Relaxed structures from a DFT study of the aqueous equilibrium [Cd(OH)2(H2O)4] ⇌ [Cd(OH)3(H2O)2]⁻ + H2O + H⁺

They can include metastable forms and fragments. Learned potentials proposed many of the starting structures.

A dissolved species (1 Cd, 8 H and 5 O atoms, singlet), relaxed in B3LYP-D4 in a continuum of water:
14
pbc="F F F"
Cd -0.071 0.412 0.358
O -0.398 -0.911 2.453
O 0.334 -1.794 -0.611
O 1.872 0.931 1.015
O -2.174 0.567 0.183
O 0.322 1.328 -1.956
H -2.372 1.132 -0.578
H -1.309 -0.808 2.772
H 0.909 -1.721 -1.39
H 1.23 1.143 -2.243
H 2.239 1.568 0.386
H -0.238 0.867 -2.601
H -0.496 -2.163 -0.954
H 0.152 -0.551 3.167

A dissolved species (1 Cd, 6 H and 4 O atoms, singlet), relaxed in B3LYP-D4 in a continuum of water:
11
pbc="F F F"
Cd -0.07 0.191 -1.022
O -0.898 1.231 1.005
O 0.973 -1.625 0.21
O 1.638 1.334 -1.428
O -1.81 -0.768 -1.682
H -1.348 0.587 1.576
H -2.547 -0.426 -1.155
H 2.213 1.27 -0.65
H 0.343 -2.069 0.802
H -0.173 1.581 1.549
H 1.68 -1.306 0.795

A dissolved species (1 Cd, 4 H and 3 O atoms, singlet), relaxed in B3LYP-D4 in a continuum of water:
8
pbc="F F F"
Cd 0.639 -0.17 0.176
O 0.716 -1.765 -1.115
O 0.903 1.35 1.532
O -1.718 0.219 -0.134
H 1.627 -2.094 -1.151
H 1.839 1.389 1.777
H -1.963 1.157 -0.089
H -2.043 -0.086 -0.997

A dissolved species (1 Cd, 2 H and 2 O atoms, singlet), relaxed in B3LYP-D4 in a continuum of water:
5
pbc="F F F"
Cd -0.212 0 -0.085
O 0.276 1.354 -1.505
O -0.856 -1.349 1.276
H 1.183 1.172 -1.795
H -0.391 -1.177 2.11

A dissolved species (1 Cd, 6 H and 4 O atoms, singlet), relaxed in B3LYP-D4 in a continuum of water:
11
pbc="F F F"
Cd -0.545 -0.125 -0.257
O -1.879 -0.01 1.351
O 1.25 -1.371 0.783
O 0.709 1.877 0.259
O 0.081 -0.415 -2.233
H 0.997 2.332 -0.549
H -0.699 -0.431 -2.806
H -2.699 -0.464 1.105
H 0.919 -1.973 1.47
H 0.168 2.53 0.732
H 1.698 -1.948 0.144

A dissolved species (1 Cd, 6 H and 4 O atoms, singlet), relaxed in B3LYP-D4 in a continuum of water:
11
pbc="F F F"
Cd -0.183 0.546 -0.629
O -0.086 0.678 1.789
O 0.455 -1.78 -0.447
O -2.25 0.428 -0.956
O 1.637 1.44 -1.163
H 2.336 0.972 -0.683
H 1.237 -1.975 -0.988
H 0.597 1.303 2.083
H -2.59 -0.268 -0.374
H -0.915 1.026 2.157
H -0.238 -2.369 -0.789

A dissolved species (1 Cd, 6 H and 4 O atoms, singlet), relaxed in B3LYP-D4 in a continuum of water:
11
pbc="F F F"
Cd -0.525 -0.13 -0.282
O -1.853 -0.025 1.333
O 1.279 -1.382 0.733
O 0.712 1.877 0.251
O 0.098 -0.411 -2.26
H 0.998 2.343 -0.552
H -0.684 -0.45 -2.829
H -2.686 -0.444 1.074
H 1.009 -1.729 1.599
H 0.16 2.519 0.726
H 1.493 -2.169 0.206

A dissolved species with 12 outer waters (1 Cd, 32 H and 17 O atoms, singlet), relaxed in B3LYP-D4 in a continuum of water:
50
pbc="F F F"
Cd -0.224 0.177 0.404
O -0.653 -0.704 2.648
O 0.368 -2 -0.127
O 1.615 1.229 0.854
O -2.349 0.62 0.467
O -0.223 0.843 -1.96
H -2.562 1.25 -0.244
H -1.318 -0.062 2.997
H 1.114 -1.964 -0.782
H 0.526 1.432 -2.213
H 2.283 0.938 0.206
H -0.199 0.064 -2.568
H -0.377 -2.403 -0.635
H 0.105 -0.721 3.288
O 2.659 1.401 3.229
H 3.621 1.35 3.131
H 2.285 1.33 2.286
O -3.422 -1.761 0.107
H -3.052 -0.828 0.214
H -3.066 -2.242 0.889
O -0.228 -1.444 -3.449
H -0.567 -1.447 -4.356
H -0.858 -1.986 -2.913
O 2.224 -1.824 -2.107
H 1.506 -1.661 -2.753
H 2.651 -0.948 -1.955
O 1.449 -0.72 4.361
H 1.984 0.03 3.983
H 1.998 -1.51 4.242
O 1.812 2.638 -2.378
H 1.614 3.182 -1.568
H 1.872 3.25 -3.126
O -1.758 -2.835 -1.666
H -1.971 -3.775 -1.766
H -2.46 -2.448 -1.063
O 1.176 3.664 0.019
H 1.817 4.253 0.444
H 1.352 2.743 0.408
O 3.368 0.595 -1.456
H 2.939 1.369 -1.893
H 4.321 0.724 -1.567
O -2.645 1.148 2.996
H -3.488 0.78 3.298
H -2.637 1.022 1.991
O -2.13 -2.983 2.29
H -1.547 -3.673 1.939
H -1.536 -2.209 2.454
O -2.524 2.339 -1.948
H -3.156 1.98 -2.588
H -1.708 1.796 -2.063

A dissolved species with 12 outer waters (1 Cd, 32 H and 17 O atoms, singlet), relaxed in B3LYP-D4 in a continuum of water:
50
pbc="F F F"
Cd 0.035 0.32 0.511
O -0.893 -0.9 2.417
O 0.09 -1.822 -0.362
O 1.756 0.887 1.696
O -1.903 1.242 0.067
O 0.981 1.207 -1.539
H -1.788 2.196 -0.057
H -1.766 -0.467 2.536
H 0.501 -1.869 -1.268
H 1.868 0.785 -1.655
H 1.938 1.842 1.597
H 0.441 0.898 -2.308
H -0.855 -2.128 -0.471
H -0.317 -0.584 3.155
O 3.264 -0.263 -1.755
H 3.454 -0.502 -0.799
H 4.104 0.028 -2.14
O 2.173 3.744 1.417
H 1.687 3.849 0.562
H 3.098 3.937 1.203
O 3.562 -0.817 0.831
H 2.922 -0.121 1.184
H 3.091 -1.665 0.996
O 1.071 0.072 4.071
H 1.39 0.469 3.192
H 0.823 0.829 4.622
O 0.707 3.835 -0.903
H 1.07 4.399 -1.602
H 0.835 2.907 -1.221
O -3.32 0.362 2.053
H -3.764 1.053 2.565
H -2.837 0.817 1.285
O -2.474 -2.461 -0.782
H -2.678 -1.634 -1.28
H -3.039 -2.408 0.026
O -0.541 0.146 -3.547
H -0.684 0.608 -4.386
H -1.426 0.096 -3.095
O 1.252 -1.871 -2.812
H 2.046 -1.351 -2.553
H 0.649 -1.213 -3.222
O -2.746 -0.014 -2.024
H -2.461 0.546 -1.218
H -3.604 0.329 -2.311
O 1.904 -3.043 1.295
H 1.19 -2.696 0.707
H 2.165 -3.889 0.902
O -4.064 -2.194 1.473
H -3.906 -1.247 1.707
H -5.002 -2.245 1.238

A dissolved species with 12 outer waters (1 Cd, 30 H and 16 O atoms, singlet), relaxed in B3LYP-D4 in a continuum of water:
47
pbc="F F F"
Cd -0.474 0.158 0.047
O -2.034 -0.246 1.532
O 1.38 -0.13 1.625
O 0.01 2.41 0.154
O 0.543 -1.094 -1.419
H 0.743 2.626 -0.499
H -0.182 -1.61 -1.814
H -2.41 -1.1 1.251
H 0.875 -0.425 2.421
H -0.757 2.93 -0.132
H 1.768 -0.964 1.252
O -0.152 -3.435 1.979
H -0.1 -4.244 2.51
H -0.234 -2.691 2.627
O -2.233 0.678 -1.573
H -2.882 1.144 -0.996
H -1.882 1.32 -2.24
O 3.14 1.868 2.191
H 3.75 1.547 2.871
H 2.522 1.114 2.017
O -3.679 1.597 0.58
H -4.6 1.317 0.686
H -3.125 0.886 1.029
O 1.945 2.855 -1.59
H 2.811 2.726 -1.132
H 1.832 2.074 -2.183
O 4.29 2.557 -0.177
H 4.824 1.81 -0.487
H 3.933 2.27 0.703
O -2.254 -2.099 -2.101
H -2.353 -1.131 -1.986
H -2.329 -2.458 -1.189
O 1.273 0.696 -3.13
H 1.013 -0.063 -2.495
H 1.79 0.304 -3.848
O -0.991 2.183 -3.471
H -0.143 1.674 -3.43
H -0.758 3.078 -3.181
O -2.468 -2.99 0.542
H -3.128 -3.668 0.751
H -1.655 -3.249 1.04
O -0.446 -1.107 3.379
H -0.726 -0.922 4.287
H -1.155 -0.725 2.75
O 1.968 -2.476 0.353
H 1.291 -2.945 0.886
H 1.445 -2.048 -0.388

A dissolved species with 12 outer waters (1 Cd, 30 H and 16 O atoms, singlet), relaxed in B3LYP-D4 in a continuum of water:
47
pbc="F F F"
Cd -0.505 0.55 -0.351
O -2.1 0.557 1.094
O 1.483 -0.282 0.515
O 0.106 2.752 -0.079
O -0.5 -0.224 -2.346
H 0.961 2.865 -0.572
H -1.436 -0.27 -2.625
H -2.69 -0.183 0.857
H 1.22 -0.932 1.218
H 0.326 2.82 0.889
H 1.995 -0.79 -0.167
O 0.317 -2.647 -1.966
H 0.106 -3.206 -2.727
H -0.046 -1.715 -2.179
O -3.362 -1.76 -0.081
H -4.107 -2.316 0.188
H -2.542 -2.294 0.107
O 2.357 2.85 -1.576
H 3.143 2.679 -1.035
H 2.24 2.029 -2.127
O -0.785 0.436 3.286
H -1.364 0.47 4.061
H -1.396 0.462 2.463
O 0.702 2.699 2.574
H 0.177 1.931 2.901
H 1.607 2.336 2.434
O -3.355 -0.582 -2.582
H -3.648 -1.232 -3.237
H -3.397 -1.057 -1.716
O 3.111 1.491 1.858
H 2.593 0.849 1.315
H 3.581 2.042 1.214
O -1.059 -3.094 0.391
H -0.544 -2.67 1.111
H -0.524 -2.978 -0.43
O 2.741 -1.601 -1.484
H 3.477 -2.209 -1.319
H 1.956 -2.161 -1.723
O 0.41 -1.827 2.439
H -0.027 -1.064 2.904
H 0.932 -2.296 3.106
O 1.933 0.622 -3.074
H 0.979 0.374 -2.93
H 2.417 -0.102 -2.628
O -2.831 3.109 0.76
H -2.644 2.137 0.898
H -2.005 3.433 0.369

A dissolved species with 12 outer waters (1 Cd, 34 H and 18 O atoms, singlet), relaxed in B3LYP-D4 in a continuum of water:
53
pbc="F F F"
Cd 0.035 -1.155 0.394
O -0.444 -1.522 2.796
O 0.601 -3.519 0.227
O 2.141 -0.628 0.784
O -2.06 -1.665 -0.094
O 0.435 -0.813 -1.978
H -2.394 -0.987 -0.71
H -1.426 -1.456 2.778
H 1.364 -3.654 -0.386
H 1.414 -0.79 -2.047
H 2.486 -1.159 1.515
H 0.114 0.086 -2.239
H -0.186 -3.884 -0.243
H -0.143 -0.68 3.202
O -0.581 1.172 1.016
H -0.296 1.211 1.962
H -1.562 1.28 1.039
O -0.592 1.643 -2.537
H -0.126 2.252 -1.919
H -0.512 2.031 -3.438
O -3.046 0.671 -1.627
H -2.201 1.072 -1.93
H -3.192 1.02 -0.725
O 0.693 2.98 -0.488
H 0.431 3.888 -0.271
H 0.171 2.395 0.125
O 3.147 -1.13 -1.528
H 2.852 -0.924 -0.571
H 3.959 -0.629 -1.691
O -0.417 2.62 -5.118
H -0.954 3.415 -5.264
H 0.481 2.887 -5.371
O 2.784 -3.813 -1.446
H 2.513 -4.123 -2.323
H 3.01 -2.857 -1.569
O -1.825 -4.1 -0.961
H -1.77 -4.098 -1.928
H -1.993 -3.133 -0.699
O 2.981 1.87 0.811
H 2.662 0.914 0.808
H 2.278 2.36 0.335
O -3.318 1.304 1.123
H -3.754 1.991 1.65
H -3.428 0.453 1.619
O 2.713 2.227 3.466
H 2.844 2.178 2.477
H 2.695 3.173 3.676
O 0.282 1.055 3.615
H 1.171 1.502 3.634
H -0.254 1.496 4.29
O -3.135 -1.191 2.167
H -3.871 -1.789 2.359
H -2.777 -1.446 1.232

A dissolved species with 12 outer waters (1 Cd, 34 H and 18 O atoms, singlet), relaxed in B3LYP-D4 in a continuum of water:
53
pbc="F F F"
Cd 0.34 0.034 0.194
O 0.898 -1.049 2.325
O 1.03 -2.028 -0.85
O 2.418 0.813 0.076
O -1.751 -0.721 0.318
O 0.071 1.004 -2.021
H -2.286 0.019 0.643
H 0.106 -1.609 2.487
H 1.974 -1.862 -1.095
H 0.673 1.781 -2.009
H 2.712 1.133 0.944
H -0.838 1.346 -2.173
H 0.522 -2.223 -1.681
H 0.826 -0.292 2.955
O -0.501 2.039 1.31
H 0.044 2.836 1.118
H -1.413 2.214 0.968
O 3.585 -1.139 -1.189
H 4.222 -1.6 -0.623
H 3.24 -0.363 -0.636
O -3.021 2.251 0.318
H -3.505 3.084 0.418
H -2.961 2.091 -0.655
O 2.865 2.513 2.591
H 2.401 3.179 2.031
H 3.567 3 3.047
O -2.687 -1.123 -2.032
H -3.535 -1.584 -1.964
H -2.342 -1.009 -1.068
O -1.431 -2.535 2.135
H -1.669 -1.827 1.44
H -2.204 -2.644 2.707
O -0.605 -2.711 -2.907
H -0.823 -3.6 -2.542
H -1.385 -2.154 -2.671
O -2.628 1.551 -2.302
H -3.05 1.925 -3.089
H -2.791 0.571 -2.328
O -1.1 -5.15 -1.63
H -0.71 -4.864 -0.763
H -2.042 -5.289 -1.45
O 0.155 -4.205 0.609
H 0.586 -3.457 0.132
H -0.475 -3.751 1.213
O 1.334 4.046 0.865
H 1.638 3.797 -0.047
H 1.178 5.002 0.857
O 2.055 2.844 -1.424
H 2.836 3.054 -1.957
H 2.303 2.032 -0.836
O 0.636 1.305 3.739
H 0.047 1.598 3.009
H 1.492 1.726 3.496

A dissolved species (1 Cd, 3 H and 3 O atoms, charge -1, singlet), relaxed in B3LYP-D4 in a continuum of water:
7
pbc="F F F"
Cd 0 0.01 0.002
O 1.003 -1.758 0.668
O 1.029 1.879 -0.04
O -2.041 -0.121 -0.62
H 1.912 -1.511 0.893
H -2.318 -1.043 -0.518
H 0.416 2.544 -0.386

A dissolved species (1 Cd, 5 H and 4 O atoms, charge -1, singlet), relaxed in B3LYP-D4 in a continuum of water:
10
pbc="F F F"
Cd 0.419 0.489 0.167
O -0.399 1.419 -1.603
O -1.316 -1.271 0.428
O 0.143 1.469 2.073
O 2.136 -0.827 0.127
H 0.017 0.997 -2.369
H -1.908 -1.242 -0.342
H -0.884 -2.138 0.371
H -0.486 2.193 1.942
H 2.277 -1.09 -0.794

A dissolved species with 12 outer waters (1 Cd, 29 H and 16 O atoms, charge -1, singlet), relaxed in B3LYP-D4 in a continuum of water:
46
pbc="F F F"
Cd -0.747 0.346 -0.104
O -1.232 1.603 -1.815
O -2.659 -1.061 -0.334
O -0.939 1.108 1.907
O 0.792 -1.168 -0.401
H -0.434 1.695 -2.374
H -2.903 -0.87 -1.272
H -2.268 -1.968 -0.313
H -1.44 1.949 1.889
H 0.324 -2.019 -0.39
O 1.341 1.073 3.165
H 1.146 0.766 4.063
H 0.44 1.134 2.704
O -2.144 -0.793 3.209
H -3.024 -0.899 2.818
H -1.719 -0.022 2.699
O 4.681 0.24 0.427
H 5.445 -0.016 0.966
H 3.89 -0.174 0.879
O -1.256 -3.39 -0.021
H -1.624 -4.273 -0.17
H -1.065 -3.336 0.952
O 1.993 -0.718 -2.704
H 1.537 -0.919 -1.827
H 2.957 -0.747 -2.51
O 2.524 -0.87 1.568
H 2.113 -0.206 2.17
H 1.849 -1.014 0.835
O -3.06 0.016 -2.831
H -2.68 -0.479 -3.571
H -2.334 0.657 -2.536
O 1.186 1.764 -3.373
H 1.006 1.755 -4.324
H 1.514 0.847 -3.164
O -2.44 3.559 1.709
H -3.368 3.342 1.879
H -2.385 3.694 0.726
O -0.659 -2.97 2.589
H -0.903 -3.671 3.212
H -1.217 -2.186 2.846
O 4.736 -0.713 -2.125
H 5.102 -1.61 -2.105
H 4.766 -0.402 -1.184
O -2.125 3.884 -0.968
H -2.939 4.065 -1.461
H -1.777 2.998 -1.334

A dissolved species with 12 outer waters (1 Cd, 29 H and 16 O atoms, charge -1, singlet), relaxed in B3LYP-D4 in a continuum of water:
46
pbc="F F F"
Cd 0.016 0.417 -0.267
O -0.434 1.332 -2.194
O -1.328 -1.485 -0.662
O -0.832 1.45 1.452
O 1.954 -0.44 0.209
H 0.374 1.298 -2.744
H -1.777 -1.245 -1.514
H -0.742 -2.264 -0.854
H -1.653 1.899 1.17
H 2.499 0.318 0.503
O -3.116 2.857 0.375
H -3.785 2.231 0.059
H -2.626 3.139 -0.441
O 0.049 -3.872 1.8
H -0.849 -3.47 1.854
H 0.636 -3.126 2.09
O 1.457 -1.641 2.536
H 1.657 -1.197 1.656
H 0.667 -1.167 2.879
O 1.072 3.093 2.132
H 1.055 3.163 3.097
H 0.3 2.478 1.892
O 2.779 -1.133 -2.163
H 2.502 -0.882 -1.217
H 3.731 -1.3 -2.119
O -1.605 3.603 -1.765
H -2.108 3.831 -2.561
H -1.117 2.739 -1.99
O -2.317 -2.329 1.818
H -1.924 -1.642 2.406
H -2.115 -2.005 0.913
O -2.309 -0.337 -2.92
H -2.075 -0.771 -3.754
H -1.57 0.336 -2.746
O 0.34 -3.607 -0.887
H -0.033 -4.381 -1.333
H 0.273 -3.808 0.085
O 2.046 1.027 -3.653
H 2.355 0.226 -3.155
H 1.897 0.716 -4.558
O -0.958 -0.388 3.249
H -0.966 0.388 2.584
H -1.199 -0.015 4.109
O 3.334 1.92 1.157
H 2.539 2.353 1.563
H 3.904 1.694 1.908

A dissolved species with 12 outer waters (1 Cd, 31 H and 17 O atoms, charge -1, singlet), relaxed in B3LYP-D4 in a continuum of water:
49
pbc="F F F"
Cd 0.202 0.096 -0.415
O -1.241 0.78 -1.955
O -1.312 -1.852 0.173
O 0.055 0.85 1.627
O 1.734 -1.377 -0.934
H -1.792 0.008 -2.18
H -1.565 -1.58 1.087
H -0.647 -2.581 0.25
H -0.162 1.8 1.594
H 1.966 -1.264 -1.875
O 1.533 2.071 -1.09
H 2.48 1.909 -0.856
H 1.463 2.014 -2.064
O -0.947 3.572 1.194
H -1.45 3.903 1.953
H -1.624 3.149 0.608
O 3.576 -0.857 0.87
H 2.912 -1.089 0.147
H 3.016 -0.746 1.675
O 4.091 1.541 -0.256
H 3.954 0.682 0.233
H 4.372 2.177 0.418
O 1.865 -0.453 3.023
H 1.215 0.135 2.529
H 1.322 -1.237 3.25
O 2.252 -0.788 -3.756
H 3.157 -0.452 -3.839
H 1.681 0.018 -3.789
O 0.772 -3.589 0.008
H 1.22 -2.773 -0.402
H 1.243 -3.751 0.838
O -0.063 -2.528 3.494
H -0.204 -2.728 4.431
H -0.817 -1.949 3.243
O -2.713 2.244 -0.436
H -3.285 2.799 -0.986
H -2.148 1.682 -1.086
O -1.87 -0.617 2.565
H -2.708 -0.246 2.206
H -1.148 0.024 2.245
O -2.818 -1.713 -2.099
H -2.362 -1.822 -1.23
H -3.751 -1.574 -1.878
O 0.613 1.406 -3.653
H -0.195 1.166 -3.081
H 0.282 1.896 -4.419
O -4.049 0.565 1.27
H -3.596 1.165 0.624
H -4.51 -0.087 0.723

A dissolved species with 12 outer waters (1 Cd, 31 H and 17 O atoms, charge -1, singlet), relaxed in B3LYP-D4 in a continuum of water:
49
pbc="F F F"
Cd 0.18 -0.19 -0.327
O -0.891 0.445 -2.16
O -1.196 -2.353 -0.396
O -0.698 0.463 1.564
O 1.902 -1.543 -0.364
H -1.755 0.777 -1.85
H -1.42 -2.32 -1.36
H -0.496 -3.047 -0.325
H -0.574 1.431 1.623
H 2.649 -1.117 -0.812
O 1.749 1.723 -0.443
H 2.629 1.337 -0.664
H 1.435 2.181 -1.255
O 0.533 -0.658 3.552
H 0.023 -0.215 2.787
H -0.06 -1.345 3.89
O -3.34 1.523 -1.004
H -3.414 1.034 -0.136
H -4.242 1.604 -1.346
O -1.653 3.722 -0.859
H -0.96 3.48 -1.515
H -2.302 2.982 -0.911
O 1.024 -3.978 -0.411
H 1.286 -4.376 0.432
H 1.483 -3.077 -0.434
O -3.476 -2.543 1.071
H -2.652 -2.557 0.52
H -4.173 -2.882 0.49
O -0.485 3.363 1.592
H -1.093 3.741 2.244
H -0.918 3.528 0.715
O 2.697 -1.674 2.157
H 1.94 -1.333 2.692
H 2.375 -1.641 1.204
O -3.304 0.254 1.353
H -3.475 -0.709 1.26
H -2.299 0.319 1.466
O 4.681 0.107 1.813
H 5.513 -0.343 2.023
H 3.964 -0.558 2.017
O 0.298 2.693 -2.564
H 0.472 2.882 -3.497
H -0.168 1.782 -2.522
O -1.548 -1.905 -3.069
H -1.307 -0.953 -2.806
H -2.453 -1.858 -3.411
O 4.174 0.471 -0.847
H 4.457 0.353 0.096
H 4.886 0.975 -1.27
